Relaxed point defects in Zn2SiO4 (Pnma)

Each is one defect in a periodic cell, named by the atoms that it adds and removes. Nearby atoms may have rearranged, and its site needn't be the most stable one. Unless it was free, the lattice is the bulk crystal's, which may come from another functional.

Sb in place of one Zn atom (O64SbSi16Zn31, charge +3), loosely relaxed in r2SCAN:
112
Lattice="0 -6.6572 -10.1281 0 6.6572 -10.1281 10.2786 -6.6572 0" pbc="T T T"
Si 9.271 -5.014 -18.584
Zn 6.745 -3.328 -18.587
O 9.185 -4.995 -16.972
Si 0.852 -1.722 -16.958
O 1.61 -0.218 -17.048
Zn 3.603 -3.35 -16.876
O 6.825 -2.999 -16.662
O 4.535 -1.673 -16.535
O 9.639 -8.308 -16.408
O 1.76 -2.834 -16.267
Si 6.108 -1.667 -16.052
Zn 8.633 -6.636 -16.021
O 4.002 -5 -15.959
Zn 8.686 -3.313 -16.045
O 6.255 -1.659 -14.432
Si 4.203 -4.969 -14.341
Zn 1.597 -3.3 -14.343
O 8.616 -6.3 -14.111
O 8.59 -3.618 -14.118
O 0.605 1.76 -13.97
O 5.753 -4.985 -13.855
O 3.467 -3.619 -13.779
Zn 1.562 0.164 -13.763
O 3.442 -6.282 -13.721
O 3.477 0.324 -13.701
Zn 6.742 -6.643 -13.519
Si 9.306 -4.945 -13.515
Zn 6.722 -3.319 -13.517
Zn 6.736 0.011 -13.529
O 1.085 -1.655 -13.414
Zn 3.689 -6.641 -11.867
O 9.152 -4.98 -11.892
Zn 3.535 -3.317 -11.867
Si 0.913 -1.687 -11.78
Zn 3.649 -0.024 -11.739
Si 0.927 4.969 -11.71
O 6.781 -9.66 -11.587
O 6.789 -6.976 -11.583
O 6.813 -3.021 -11.585
O 6.774 -0.34 -11.589
O 4.498 -8.307 -11.403
O 4.512 -1.708 -11.409
O 9.648 -8.317 -11.293
O 9.659 -1.654 -11.268
O 1.692 -0.333 -11.259
O 1.666 -3.02 -11.206
O 1.702 3.634 -11.22
Zn 8.646 -9.975 -11.031
Si 6.082 -8.318 -10.981
Zn 8.657 -6.646 -10.982
Zn 8.656 -3.334 -10.962
Si 6.086 -1.695 -10.983
Zn 8.617 0.003 -11.032
O 1.694 -7.038 -10.886
O 3.96 -4.982 -10.888
O 4.02 1.671 -10.878
O 6.267 -8.329 -9.36
O 6.291 -1.697 -9.363
Zn 1.661 3.069 -9.391
Si 4.234 -4.948 -9.296
Zn 1.652 -3.223 -9.294
Zn 1.632 -0.041 -9.292
Si 4.238 1.651 -9.257
O 8.638 -10.337 -9.088
O 8.664 0.266 -9.054
Sb 1.593 -6.729 -8.968
O 8.595 -6.346 -9.047
O 0.643 -5.052 -8.953
O 8.627 -3.675 -9.039
O 0.618 1.573 -8.902
O 5.748 -5.023 -8.782
O 5.798 1.652 -8.803
O 3.481 -6.38 -8.719
O 3.485 0.319 -8.682
O 3.484 2.993 -8.673
O 3.4 -3.748 -8.604
Zn 6.727 -0.036 -8.455
O 0.936 4.789 -8.54
Zn 6.771 -6.687 -8.436
Si 9.331 -5.024 -8.445
Zn 6.774 -3.349 -8.429
O 1.126 -1.666 -8.332
O 9.159 -4.988 -6.822
Zn 3.513 -3.291 -6.677
Si 0.925 -1.641 -6.705
Zn 3.537 -0.011 -6.744
Zn 3.675 -6.671 -6.579
O 6.799 -6.967 -6.507
O 6.794 -3.01 -6.509
O 6.813 -0.335 -6.531
O 4.512 -1.662 -6.397
O 9.643 -8.305 -6.26
O 1.653 -2.972 -6.091
O 1.668 -0.305 -6.135
Zn 8.674 -6.649 -5.903
Zn 8.631 -3.35 -5.894
Si 6.072 -1.662 -5.927
O 3.952 -4.989 -5.793
O 6.258 -1.645 -4.305
Si 4.192 -4.977 -4.168
Zn 1.599 -3.216 -4.155
Zn 1.588 0.079 -4.231
O 8.608 -6.313 -3.975
O 8.594 -3.631 -3.966
O 0.615 1.722 -3.873
O 5.753 -4.983 -3.739
O 3.448 -3.647 -3.591
Si 9.334 -4.97 -3.394
Zn 6.722 -3.312 -3.396
O 1.219 -1.524 -3.161
O 9.178 -4.994 -1.762
Zn 3.602 -3.325 -1.681

Sb in place of one Zn atom (O64SbSi16Zn31, charge +1), loosely relaxed in r2SCAN:
112
Lattice="0 -6.6572 -10.1281 0 6.6572 -10.1281 10.2786 -6.6572 0" pbc="T T T"
O 8.681 -6.215 -19.186
Zn 6.628 -3.302 -18.567
O 1.275 -1.874 -18.389
O 9.055 -4.933 -16.936
Zn 3.554 -3.339 -16.869
Si 0.972 -1.771 -16.768
O 6.774 -2.981 -16.641
O 4.502 -1.642 -16.556
O 9.671 -8.363 -16.406
O 1.649 -0.358 -16.29
Zn 8.712 -6.664 -16.058
O 1.722 -3.056 -16.14
Si 6.057 -1.641 -16.052
O 4.065 -4.987 -15.967
Zn 8.64 -3.26 -16.011
O 6.233 -1.652 -14.428
Si 4.239 -4.995 -14.347
Zn 1.594 0.012 -14.337
Zn 1.628 -3.371 -14.225
O 8.631 -6.32 -14.132
O 8.609 -3.634 -14.096
O 0.626 1.672 -14.018
O 5.792 -5.004 -13.861
O 3.495 -6.336 -13.778
O 3.472 0.326 -13.768
O 3.515 -3.669 -13.724
Zn 6.775 -6.666 -13.541
Si 9.347 -4.979 -13.534
Zn 6.732 -3.323 -13.523
Zn 6.732 0.01 -13.522
O 1.132 -1.653 -13.428
Zn 3.68 -6.655 -11.883
O 9.175 -4.984 -11.908
Zn 3.579 -3.305 -11.812
Si 0.952 -1.638 -11.807
Zn 3.559 -0.004 -11.834
O 6.823 -9.658 -11.602
O 6.819 -6.986 -11.602
O 6.831 -2.99 -11.594
O 6.835 -0.32 -11.585
O 4.536 -8.34 -11.499
O 4.542 -1.653 -11.447
O 9.677 -8.306 -11.326
O 1.805 -7.057 -11.285
O 9.731 -1.641 -11.269
O 1.705 -2.971 -11.223
O 1.693 -0.306 -11.223
O 1.704 3.614 -11.241
Zn 8.678 -9.952 -10.989
Si 6.091 -8.325 -11.014
Zn 8.685 -6.648 -10.995
Zn 8.689 -3.321 -10.991
Si 6.106 -1.658 -10.991
Zn 8.671 0.019 -10.994
O 3.974 -5 -10.89
O 4.031 1.651 -10.899
O 6.206 -8.306 -9.387
O 6.315 -1.669 -9.371
Sb 1.299 -6.668 -9.288
Si 4.135 -4.973 -9.274
Zn 1.652 -3.138 -9.287
Zn 1.612 0.039 -9.299
Si 4.234 1.629 -9.276
Zn 1.669 3.19 -9.333
O 8.489 -10.205 -9.051
O 8.57 -6.33 -9.066
O 8.568 -3.669 -9.066
O 0.586 1.649 -8.954
O 5.667 -5.057 -8.758
O 0.577 -4.664 -8.779
O 5.792 1.63 -8.815
O 3.243 -6.279 -8.7
O 3.468 -3.617 -8.682
O 3.476 0.311 -8.684
O 3.514 2.971 -8.674
Si 9.309 -5.001 -8.473
Zn 6.696 -3.375 -8.462
Zn 6.796 -0.004 -8.454
Si 9.261 -11.47 -8.413
Zn 6.734 -6.68 -8.446
O 1.099 -1.563 -8.342
O 9.144 -4.998 -6.85
Zn 3.524 -6.659 -6.705
Zn 3.551 -3.289 -6.739
Si 0.937 -1.615 -6.721
Zn 3.549 0.012 -6.744
O 6.802 -6.968 -6.509
O 6.79 -3.032 -6.535
O 6.863 -0.361 -6.543
O 4.533 -1.644 -6.405
O 9.659 -8.293 -6.243
O 1.683 -2.961 -6.171
O 1.686 -0.292 -6.127
Zn 8.67 -6.644 -5.906
O 3.992 -4.985 -5.853
Zn 8.648 -3.348 -5.923
Si 6.095 -1.673 -5.947
Zn 1.609 -3.348 -4.263
O 6.292 -1.669 -4.325
Si 4.202 -4.991 -4.227
Zn 1.615 0.004 -4.209
O 8.608 -6.33 -3.966
O 8.617 -3.666 -3.99
O 5.761 -4.991 -3.761
O 0.636 1.641 -3.807
O 3.469 -3.657 -3.638
Si 9.345 -4.994 -3.38
Zn 6.743 -3.335 -3.405
O 1.106 -1.69 -3.338
O 9.173 -4.973 -1.752
Zn 3.591 -3.352 -1.712
Si 0.974 -1.727 -1.728

Sb in place of one Zn atom (O64SbSi16Zn31, charge +2, atomic moments summing to 0.8 μB), loosely relaxed in r2SCAN:
112
Lattice="0 -6.6572 -10.1281 0 6.6572 -10.1281 10.2786 -6.6572 0" pbc="T T T"
O 8.73 -6.302 -19.204
Zn 6.67 -3.32 -18.581
O 1.246 -1.81 -18.436
O 9.131 -4.954 -16.97
Zn 3.585 -3.349 -16.865
Si 0.956 -1.732 -16.769
O 6.8 -2.996 -16.657
O 4.522 -1.655 -16.56
O 9.662 -8.35 -16.42
O 1.648 -0.321 -16.325
O 1.724 -3.027 -16.206
Zn 8.694 -6.656 -16.05
Si 6.082 -1.657 -16.061
O 4.05 -5 -15.959
Zn 8.662 -3.284 -16.027
O 6.246 -1.663 -14.438
Si 4.225 -4.994 -14.339
Zn 1.613 -3.353 -14.272
Zn 1.585 0.043 -14.337
O 8.634 -6.312 -14.132
O 8.608 -3.633 -14.109
O 0.628 1.698 -14.01
O 5.775 -5.006 -13.851
O 3.464 0.335 -13.772
O 3.466 -6.32 -13.748
O 3.494 -3.657 -13.746
Zn 6.776 -6.659 -13.532
Si 9.346 -4.969 -13.531
Zn 6.732 -3.331 -13.529
O 1.127 -1.639 -13.456
Zn 6.724 0.008 -13.539
Zn 3.687 -6.647 -11.873
O 9.173 -4.976 -11.907
Zn 3.554 -3.303 -11.839
Si 0.937 -1.632 -11.833
Zn 3.554 -0.007 -11.836
Si 0.948 4.937 -11.792
O 6.805 -9.653 -11.605
O 6.807 -6.977 -11.593
O 6.816 -3.003 -11.599
O 6.801 -0.33 -11.599
O 4.517 -8.321 -11.455
O 9.662 -8.3 -11.352
O 4.518 -1.665 -11.447
O 1.677 -2.979 -11.251
O 9.708 -1.643 -11.235
O 1.684 -0.313 -11.228
O 1.723 3.648 -11.196
O 1.743 -7.02 -11.128
Zn 8.671 -9.947 -11.03
Si 6.088 -8.319 -11.003
Zn 8.681 -6.641 -10.998
Zn 8.663 -3.332 -10.978
Si 6.084 -1.672 -11
Zn 8.63 0.013 -11.039
O 3.93 -4.995 -10.876
O 4.027 1.649 -10.898
O 6.234 -8.317 -9.377
O 6.302 -1.686 -9.38
Si 4.14 -4.953 -9.269
Zn 1.668 -3.12 -9.329
Zn 1.608 0.02 -9.301
Si 4.244 1.623 -9.279
Zn 1.693 3.154 -9.32
Sb 1.391 -6.658 -9.209
O 8.543 -10.262 -9.085
O 8.582 -6.331 -9.066
O 8.577 -3.67 -9.054
O 0.618 -4.785 -8.9
O 0.598 1.644 -8.931
O 5.663 -5.061 -8.757
O 5.808 1.62 -8.828
O 3.251 -6.285 -8.674
O 3.44 -3.629 -8.658
O 3.474 0.311 -8.687
O 3.529 2.972 -8.669
Si 9.27 -11.545 -8.45
Si 9.314 -5.004 -8.462
Zn 6.708 -3.375 -8.454
Zn 6.787 -0.032 -8.475
Zn 6.749 -6.683 -8.444
O 1.089 -1.597 -8.344
O 9.145 -4.999 -6.84
Zn 3.549 -3.276 -6.714
Si 0.932 -1.628 -6.717
Zn 3.546 0.008 -6.75
Zn 3.571 -6.666 -6.625
O 6.862 -0.352 -6.558
O 6.808 -6.974 -6.513
O 6.79 -3.024 -6.534
O 4.535 -1.637 -6.407
O 9.657 -8.3 -6.241
O 1.675 -2.969 -6.149
O 1.682 -0.303 -6.131
Zn 8.672 -6.648 -5.903
Zn 8.64 -3.349 -5.922
Si 6.096 -1.663 -5.95
O 3.998 -4.97 -5.84
O 6.292 -1.654 -4.328
Si 4.201 -4.977 -4.212
Zn 1.609 -3.31 -4.225
Zn 1.599 0.025 -4.222
O 8.606 -6.328 -3.967
O 8.61 -3.655 -3.989
O 5.759 -4.985 -3.751
O 0.627 1.662 -3.833
O 3.47 -3.641 -3.621
Si 9.339 -4.987 -3.391
Zn 6.736 -3.324 -3.412
O 1.151 -1.636 -3.26
O 9.177 -4.98 -1.759
Zn 3.605 -3.347 -1.698

Sb in place of one Zn atom (O64SbSi16Zn31, charge +3), loosely relaxed in HSE06:
112
Lattice="0 -6.6572 -10.1281 0 6.6572 -10.1281 10.2786 -6.6572 0" pbc="T T T"
Si 9.273 -5.021 -18.586
Zn 6.755 -3.332 -18.595
O 1.612 -0.217 -17.055
O 9.189 -4.995 -16.979
Si 0.853 -1.714 -16.962
Zn 3.603 -3.351 -16.87
O 6.83 -2.994 -16.669
O 4.542 -1.673 -16.533
O 9.645 -8.303 -16.415
O 1.759 -2.821 -16.272
Zn 8.691 -3.309 -16.05
Si 6.112 -1.669 -16.059
Zn 8.631 -6.633 -16.023
O 3.997 -4.999 -15.947
O 6.259 -1.661 -14.444
Si 4.197 -4.969 -14.334
Zn 1.596 -3.293 -14.345
O 8.615 -6.293 -14.115
O 8.59 -3.621 -14.123
O 0.6 1.76 -13.968
O 5.744 -4.987 -13.856
O 3.461 -3.624 -13.772
O 3.438 -6.277 -13.714
Zn 1.56 0.168 -13.75
O 3.474 0.329 -13.694
Zn 6.742 -6.645 -13.526
Si 9.304 -4.944 -13.519
Zn 6.721 -3.323 -13.525
Zn 6.738 0.009 -13.537
O 1.085 -1.651 -13.408
Zn 3.689 -6.644 -11.86
O 9.151 -4.979 -11.901
Zn 3.53 -3.314 -11.859
Si 0.914 -1.687 -11.779
Zn 3.646 -0.025 -11.731
Si 0.931 4.973 -11.697
O 6.787 -9.657 -11.592
O 6.792 -6.983 -11.589
O 6.815 -3.017 -11.592
O 6.776 -0.345 -11.596
O 4.507 -8.307 -11.4
O 4.517 -1.707 -11.408
O 9.653 -8.316 -11.298
O 9.666 -1.651 -11.267
O 1.691 -0.34 -11.254
O 1.662 -3.017 -11.205
O 1.703 3.644 -11.209
Zn 8.655 -9.976 -11.035
Si 6.087 -8.32 -10.986
Zn 8.658 -6.645 -10.989
Zn 8.657 -3.334 -10.966
Si 6.088 -1.695 -10.99
Zn 8.617 0.006 -11.036
O 1.691 -7.041 -10.863
O 3.953 -4.984 -10.879
O 4.016 1.67 -10.868
O 6.274 -8.331 -9.37
O 6.291 -1.697 -9.375
Zn 1.661 3.069 -9.382
Si 4.225 -4.953 -9.292
Zn 1.651 -3.226 -9.296
Zn 1.624 -0.041 -9.286
Si 4.234 1.651 -9.252
O 8.65 -10.345 -9.091
O 8.593 -6.338 -9.053
O 8.66 0.27 -9.058
Sb 1.603 -6.731 -8.956
O 0.641 -5.077 -8.95
O 8.622 -3.678 -9.043
O 0.609 1.577 -8.903
O 5.735 -5.026 -8.781
O 5.793 1.652 -8.805
O 3.473 -6.381 -8.717
O 3.48 0.325 -8.679
O 3.482 2.987 -8.667
O 3.393 -3.76 -8.599
Zn 6.727 -0.037 -8.464
O 0.937 4.805 -8.538
Zn 6.771 -6.687 -8.444
Si 9.327 -5.021 -8.449
Zn 6.768 -3.349 -8.437
O 1.131 -1.671 -8.325
O 9.158 -4.985 -6.83
Zn 3.516 -3.294 -6.672
Si 0.93 -1.643 -6.702
Zn 3.536 -0.009 -6.74
Zn 3.676 -6.673 -6.569
O 6.802 -6.974 -6.514
O 6.795 -3.003 -6.516
O 6.814 -0.339 -6.538
O 4.517 -1.662 -6.398
O 9.651 -8.303 -6.262
O 1.656 -2.968 -6.085
O 1.669 -0.312 -6.131
Zn 8.675 -6.645 -5.907
Zn 8.63 -3.348 -5.898
Si 6.073 -1.662 -5.933
O 3.952 -4.992 -5.78
O 6.259 -1.647 -4.316
Si 4.188 -4.978 -4.16
Zn 1.582 0.081 -4.228
Zn 1.599 -3.214 -4.147
O 8.609 -6.305 -3.979
O 8.593 -3.634 -3.97
O 0.609 1.726 -3.875
O 5.745 -4.986 -3.735
O 3.447 -3.653 -3.583
Si 9.333 -4.968 -3.398
Zn 6.72 -3.315 -3.403
O 1.227 -1.52 -3.143
O 9.18 -4.994 -1.772
Zn 3.6 -3.324 -1.671

Sb in place of one Zn atom (O64SbSi16Zn31, charge +2, atomic moments summing to 0.8 μB), loosely relaxed in HSE06:
112
Lattice="0 -6.6572 -10.1281 0 6.6572 -10.1281 10.2786 -6.6572 0" pbc="T T T"
O 8.718 -6.303 -19.208
Zn 6.681 -3.324 -18.594
O 1.257 -1.796 -18.425
O 9.143 -4.959 -16.984
Zn 3.587 -3.352 -16.856
Si 0.963 -1.725 -16.761
O 6.806 -2.994 -16.668
Zn 3.575 -0.012 -16.732
O 4.531 -1.657 -16.563
O 9.672 -8.345 -16.432
O 1.653 -0.321 -16.316
O 1.725 -3.02 -16.206
Zn 8.698 -6.654 -16.057
Si 6.089 -1.66 -16.072
Zn 8.668 -3.29 -16.039
O 4.048 -5.003 -15.95
O 6.248 -1.666 -14.454
Si 4.224 -4.993 -14.335
Zn 1.613 -3.35 -14.269
Zn 1.581 0.046 -14.324
O 8.636 -6.306 -14.14
O 8.607 -3.637 -14.119
O 0.624 1.705 -14.005
O 5.77 -5.007 -13.851
O 3.46 0.342 -13.763
O 3.464 -6.313 -13.741
O 3.494 -3.661 -13.743
Zn 6.779 -6.66 -13.543
Si 9.345 -4.967 -13.538
Zn 6.734 -3.332 -13.539
Zn 6.722 0.006 -13.547
O 1.13 -1.639 -13.444
Zn 3.693 -6.648 -11.87
O 9.167 -4.975 -11.919
Zn 3.554 -3.3 -11.836
Si 0.938 -1.634 -11.826
Zn 3.552 -0.006 -11.825
Si 0.946 4.941 -11.777
O 6.804 -9.649 -11.613
O 6.805 -6.982 -11.601
O 6.814 -2.999 -11.607
O 6.803 -0.336 -11.605
O 4.52 -8.322 -11.45
O 9.665 -8.299 -11.356
O 4.522 -1.665 -11.442
O 1.677 -2.975 -11.244
O 9.707 -1.644 -11.239
O 1.684 -0.32 -11.219
O 1.719 3.657 -11.183
O 1.737 -7.024 -11.095
Zn 8.67 -9.947 -11.038
Si 6.089 -8.319 -11.009
Zn 8.678 -6.641 -11.008
Zn 8.659 -3.333 -10.986
Si 6.085 -1.673 -11.006
Zn 8.631 0.016 -11.042
O 3.924 -4.995 -10.867
O 4.02 1.653 -10.887
O 6.238 -8.32 -9.389
O 6.301 -1.688 -9.391
Si 4.136 -4.955 -9.267
Zn 1.667 -3.123 -9.32
Zn 1.608 0.021 -9.292
Si 4.24 1.626 -9.273
Zn 1.688 3.153 -9.311
Sb 1.387 -6.661 -9.194
O 8.557 -10.269 -9.093
O 8.583 -6.325 -9.076
O 8.574 -3.674 -9.061
O 0.613 -4.806 -8.913
O 0.591 1.645 -8.929
O 5.653 -5.066 -8.758
O 5.801 1.622 -8.832
O 3.241 -6.283 -8.673
O 3.473 0.319 -8.679
O 3.524 2.968 -8.663
O 3.434 -3.643 -8.648
Si 9.267 -11.558 -8.461
Zn 6.754 -6.685 -8.456
Si 9.311 -5.002 -8.469
Zn 6.706 -3.376 -8.461
Zn 6.783 -0.033 -8.479
O 1.095 -1.6 -8.334
O 9.142 -4.997 -6.852
Zn 3.543 -3.277 -6.703
Si 0.933 -1.628 -6.712
Zn 3.546 0.003 -6.744
O 6.866 -0.358 -6.562
O 6.812 -6.981 -6.524
O 6.797 -3.018 -6.541
O 4.542 -1.642 -6.407
O 9.66 -8.299 -6.245
O 1.673 -2.964 -6.139
O 1.682 -0.308 -6.128
Si 6.101 -1.665 -5.955
Zn 8.674 -6.645 -5.91
Zn 8.651 -3.346 -5.929
O 3.997 -4.97 -5.826
O 6.296 -1.655 -4.339
Si 4.198 -4.975 -4.202
Zn 1.608 -3.298 -4.213
Zn 1.6 0.033 -4.221
O 8.603 -6.322 -3.972
O 8.611 -3.657 -3.995
O 5.753 -4.985 -3.751
O 0.621 1.666 -3.831
O 3.467 -3.644 -3.613
Si 9.335 -4.986 -3.396
Zn 6.738 -3.325 -3.42
O 1.166 -1.62 -3.236
O 9.174 -4.98 -1.77
Zn 3.597 -3.346 -1.69

Sb in place of one Zn atom (O64SbSi16Zn31, charge +1), loosely relaxed in HSE06:
112
Lattice="0 -6.6572 -10.1281 0 6.6572 -10.1281 10.2786 -6.6572 0" pbc="T T T"
O 8.677 -6.213 -19.194
Zn 6.643 -3.309 -18.574
O 1.305 -1.866 -18.379
O 9.07 -4.936 -16.952
Zn 3.558 -3.336 -16.859
Si 0.979 -1.766 -16.766
O 6.782 -2.978 -16.648
O 4.512 -1.638 -16.557
O 9.679 -8.358 -16.425
O 1.649 -0.358 -16.284
Zn 8.717 -6.66 -16.068
O 1.722 -3.051 -16.143
Si 6.064 -1.642 -16.06
O 4.061 -4.988 -15.956
Zn 8.649 -3.268 -16.022
O 6.238 -1.655 -14.441
Si 4.235 -4.994 -14.34
Zn 1.589 0.015 -14.33
Zn 1.622 -3.365 -14.228
O 8.631 -6.314 -14.14
O 8.608 -3.639 -14.105
O 0.621 1.678 -14.013
O 5.785 -5.006 -13.862
O 3.492 -6.33 -13.769
O 3.466 0.332 -13.758
O 3.509 -3.674 -13.719
Zn 6.776 -6.668 -13.549
Si 9.344 -4.978 -13.54
Zn 6.733 -3.327 -13.532
Zn 6.732 0.009 -13.532
O 1.131 -1.65 -13.421
Zn 3.679 -6.66 -11.876
O 9.17 -4.983 -11.919
Zn 3.574 -3.303 -11.807
Si 0.952 -1.635 -11.805
Zn 3.558 -0.007 -11.823
O 6.824 -9.655 -11.61
O 6.819 -6.993 -11.609
O 6.835 -2.988 -11.602
O 6.835 -0.329 -11.594
O 4.541 -8.343 -11.496
O 4.547 -1.655 -11.445
O 9.68 -8.303 -11.331
O 9.736 -1.637 -11.263
O 1.807 -7.064 -11.245
O 1.702 -2.963 -11.222
O 1.691 -0.309 -11.217
O 1.704 3.619 -11.226
Zn 8.679 -9.95 -10.996
Si 6.094 -8.327 -11.019
Zn 8.684 -6.647 -11.004
Zn 8.693 -3.319 -10.997
Si 6.107 -1.661 -10.999
Zn 8.669 0.024 -11
O 3.961 -5.001 -10.881
O 4.029 1.649 -10.885
O 6.21 -8.31 -9.396
O 6.318 -1.674 -9.384
Sb 1.277 -6.677 -9.276
Si 4.118 -4.973 -9.271
Zn 1.644 -3.133 -9.284
Zn 1.612 0.039 -9.291
Si 4.233 1.628 -9.268
Zn 1.672 3.187 -9.321
O 8.501 -10.208 -9.058
O 8.569 -6.324 -9.074
O 8.566 -3.674 -9.073
O 0.58 1.65 -8.95
O 5.645 -5.066 -8.757
O 0.574 -4.67 -8.8
O 5.788 1.629 -8.817
O 3.209 -6.271 -8.699
O 3.457 -3.625 -8.671
O 3.475 0.316 -8.674
O 3.516 2.964 -8.664
Zn 6.735 -6.681 -8.456
Si 9.306 -5 -8.479
Zn 6.693 -3.381 -8.472
Zn 6.799 -0.006 -8.468
Si 9.266 -11.477 -8.427
O 1.102 -1.562 -8.329
O 9.141 -4.996 -6.861
Zn 3.52 -6.661 -6.693
Zn 3.548 -3.29 -6.727
Si 0.939 -1.615 -6.712
Zn 3.55 0.007 -6.734
O 6.869 -0.368 -6.554
O 6.806 -6.974 -6.519
O 6.798 -3.028 -6.545
O 4.543 -1.648 -6.405
O 9.665 -8.291 -6.241
O 1.683 -2.956 -6.16
O 1.687 -0.298 -6.115
Si 6.103 -1.675 -5.956
Zn 8.672 -6.64 -5.912
Zn 8.658 -3.344 -5.933
O 3.988 -4.988 -5.84
O 6.298 -1.671 -4.339
Si 4.198 -4.993 -4.219
Zn 1.609 -3.339 -4.248
Zn 1.612 0.008 -4.198
O 8.606 -6.321 -3.972
O 8.618 -3.666 -3.999
O 5.755 -4.991 -3.764
O 0.63 1.645 -3.805
O 3.468 -3.662 -3.629
Si 9.341 -4.991 -3.387
Zn 6.747 -3.336 -3.413
O 1.118 -1.681 -3.311
O 9.17 -4.971 -1.763
Zn 3.586 -3.355 -1.701
Si 0.976 -1.724 -1.707
